Relaxed surfaces of Cs2NaYF6 (Fm-3m)

Miller indices refer to the conventional cell with roughly a = 9.0 Å. A slab's termination, or an adsorbate's site, needn't be the most stable one. Unless it was free, the lattice is the bulk crystal's, which may come from another functional.

A (100) slab (6 Cs, 18 F, 3 Na and 3 Y atoms), relaxed in r2SCAN+rVV10:
30
Lattice="6.3304 0 0 0 6.3304 0 0 0 29.8088" pbc="T T F"
F 0 0 8.182
Cs 3.165 0 8.279
Y 0 0 10.31
F 1.611 1.489 10.371
F 4.72 1.489 10.371
F 1.611 4.842 10.371
F 4.72 4.842 10.371
Na 3.165 3.165 10.565
F 0 0 12.513
Cs 0 3.165 12.597
Cs 3.165 0 12.667
F 3.165 3.165 12.743
Na 0 0 14.904
F 1.624 1.636 14.904
F 4.706 1.636 14.904
Y 3.165 3.165 14.904
F 1.624 4.695 14.904
F 4.706 4.695 14.904
Cs 3.165 0 17.142
F 3.165 3.165 17.065
Cs 0 3.165 17.212
F 0 0 17.296
Na 3.165 3.165 19.244
F 1.611 1.489 19.437
F 4.72 1.489 19.437
F 1.611 4.842 19.437
F 4.72 4.842 19.437
Y 0 0 19.499
Cs 3.165 0 21.53
F 0 0 21.627

A (100) slab (6 Cs, 18 F, 3 Na and 3 Y atoms), relaxed in r2SCAN+rVV10 with the first 10 atoms held:
30
Lattice="6.3304 0 0 0 6.3304 0 0 0 27.6378" pbc="T T F"
Cs 3.165 0 12.733
Cs 0 3.165 12.733
F 3.165 3.165 12.666
F 0 0 12.801
Y 0 0 14.972
F 1.535 1.535 14.972
F 4.795 1.535 14.972
Na 3.165 3.165 14.972
F 1.535 4.795 14.972
F 4.795 4.795 14.972
F 0 0 8.162
Cs 3.165 0 8.285
Cs 0 3.165 8.285
F 3.165 3.165 8.327
Na 0 0 10.405
F 1.634 1.634 10.482
F 4.697 1.634 10.482
Y 3.165 3.165 10.499
F 1.634 4.697 10.482
F 4.697 4.697 10.482
F 0 0 17.143
Cs 3.165 0 17.248
Cs 0 3.165 17.248
F 3.165 3.165 17.281
Na 0 0 19.404
F 1.651 1.651 19.441
F 4.679 1.651 19.441
Y 3.165 3.165 19.383
F 1.651 4.679 19.441
F 4.679 4.679 19.441

A (110) slab (8 Cs, 24 F, 4 Na and 4 Y atoms), relaxed in r2SCAN+rVV10:
40
Lattice="6.3304 0 0 0 8.9525 0 0 0 28.9459" pbc="T T F"
F 1.504 0 8.367
F 4.826 0 8.367
Y 3.165 0 9.639
Cs 0 2.091 9.683
Cs 0 6.862 9.683
F 3.165 2.222 9.771
F 3.165 6.73 9.771
Na 3.165 4.476 9.95
F 1.667 0 11.294
F 4.664 0 11.294
F 1.477 4.476 11.28
F 4.853 4.476 11.28
Na 0 0 12.893
Cs 3.165 2.181 12.889
F 0 2.308 12.871
Y 0 4.476 12.871
F 0 6.645 12.871
Cs 3.165 6.771 12.889
F 1.551 4.476 14.382
F 4.779 4.476 14.382
F 1.614 0 14.564
F 4.716 0 14.564
Y 3.165 0 16.075
F 3.165 2.169 16.074
Cs 0 2.295 16.057
Na 3.165 4.476 16.053
Cs 0 6.658 16.057
F 3.165 6.784 16.074
F 1.688 0 17.666
F 4.642 0 17.666
F 1.499 4.476 17.652
F 4.832 4.476 17.652
Na 0 0 18.995
F 0 2.254 19.175
F 0 6.699 19.175
Cs 3.165 2.385 19.263
Y 0 4.476 19.306
Cs 3.165 6.567 19.263
F 1.661 4.476 20.578
F 4.669 4.476 20.578

A (111) slab (12 Cs, 36 F, 6 Na and 6 Y atoms), relaxed in r2SCAN+rVV10:
60
Lattice="6.3304 0 0 0 10.9646 0 0 0 31.8863" pbc="T T F"
Na 0 10.941 8.521
F 1.649 0.895 9.411
F 4.681 0.895 9.411
F 3.165 3.586 9.542
Cs 0 3.845 9.485
F 0 9.096 9.516
F 1.538 6.458 9.629
F 4.793 6.458 9.629
Cs 3.165 8.942 9.599
Y 3.165 1.818 10.681
Y 0 7.319 10.803
F 3.165 0.026 11.951
F 1.607 2.659 11.957
F 4.724 2.659 11.957
Cs 3.165 5.451 11.992
Cs 0 0.01 12.134
F 0 5.538 12.058
F 1.533 8.254 12.054
F 4.797 8.254 12.054
Na 0 3.645 13.343
Na 3.165 9.144 13.381
Cs 3.165 1.836 14.61
F 0 1.769 14.682
F 1.632 4.584 14.689
F 4.699 4.584 14.689
Cs 0 7.3 14.659
F 3.165 7.262 14.703
F 1.539 10.088 14.693
F 4.792 10.088 14.693
Y 0 0 15.943
Y 3.165 5.482 15.943
F 1.539 0.876 17.193
F 4.792 0.876 17.193
Cs 0 3.665 17.228
F 3.165 3.703 17.184
F 1.632 6.38 17.197
F 4.699 6.38 17.197
F 0 9.195 17.204
Cs 3.165 9.129 17.276
Na 3.165 1.82 18.505
Na 0 7.32 18.544
F 1.533 2.71 19.832
F 4.797 2.71 19.832
F 0 5.426 19.828
Cs 0 10.954 19.752
Cs 3.165 5.514 19.894
F 1.607 8.305 19.929
F 4.724 8.305 19.929
F 3.165 10.939 19.935
Y 0 3.646 21.084
Y 3.165 9.147 21.205
Cs 3.165 2.022 22.288
F 1.538 4.507 22.257
F 4.793 4.507 22.257
F 3.165 7.379 22.345
F 0 1.868 22.371
Cs 0 7.119 22.402
F 1.649 10.069 22.475
F 4.681 10.069 22.475
Na 0 0.023 23.366

A (210) slab (12 Cs, 36 F, 6 Na and 6 Y atoms), relaxed in r2SCAN+rVV10 with the first 30 atoms held:
60
Lattice="8.9525 0 0 -4.4763 10.0093 0 0 0 29.302" pbc="T T F"
F 0 1.031 12.074
F -2.305 6.006 12.134
Na 0 6.006 12.134
F 2.305 6.006 12.134
Y 4.476 6.006 12.134
F 4.476 0.971 12.194
Cs 2.238 3.003 13.135
Cs 6.714 3.003 13.135
F 4.476 7.947 13.105
F 0 8.067 13.165
Na 0 0 14.136
F 2.305 0 14.136
Y 4.476 0 14.136
F 6.647 0 14.136
F 4.476 5.035 14.075
F 0 4.975 14.196
F 4.476 1.942 15.106
Cs -2.238 7.006 15.136
Cs 2.238 7.006 15.136
F 0 2.062 15.166
Y 0 4.004 16.137
F 2.171 4.004 16.137
Na 4.476 4.004 16.137
F 6.782 4.004 16.137
F 0 9.038 16.077
F 4.476 8.978 16.197
Cs 2.238 1.001 17.138
Cs 6.714 1.001 17.138
F 0 5.946 17.108
F 4.476 6.066 17.168
F 0 3.294 8.375
Cs -2.035 5.186 9.243
Cs 2.035 5.186 9.243
F 4.476 10.002 9.336
Y 0 1.97 10.061
F 2.221 2.047 10.139
F 6.732 2.047 10.139
F 0 7.013 10.095
F 4.476 6.871 10.172
Na 4.476 2.087 10.337
Cs -2.25 8.943 11.048
Cs 2.25 8.943 11.048
F 4.476 4.102 11.08
F 0 3.893 11.183
Na 0 8.093 18.039
F -2.287 7.93 18.072
F 2.287 7.93 18.072
F 4.476 2.952 18.203
F 0 3.148 18.156
Y 4.476 8.027 18.186
F 0 0.031 18.918
F 4.476 0.038 19.182
Cs 2.359 5.056 19.196
Cs 6.594 5.056 19.196
Na 0 1.858 19.974
F 4.476 6.882 19.963
F 2.306 2.035 20.141
Y 4.476 1.984 20.075
F 6.646 2.035 20.141
F 4.476 3.819 21.06
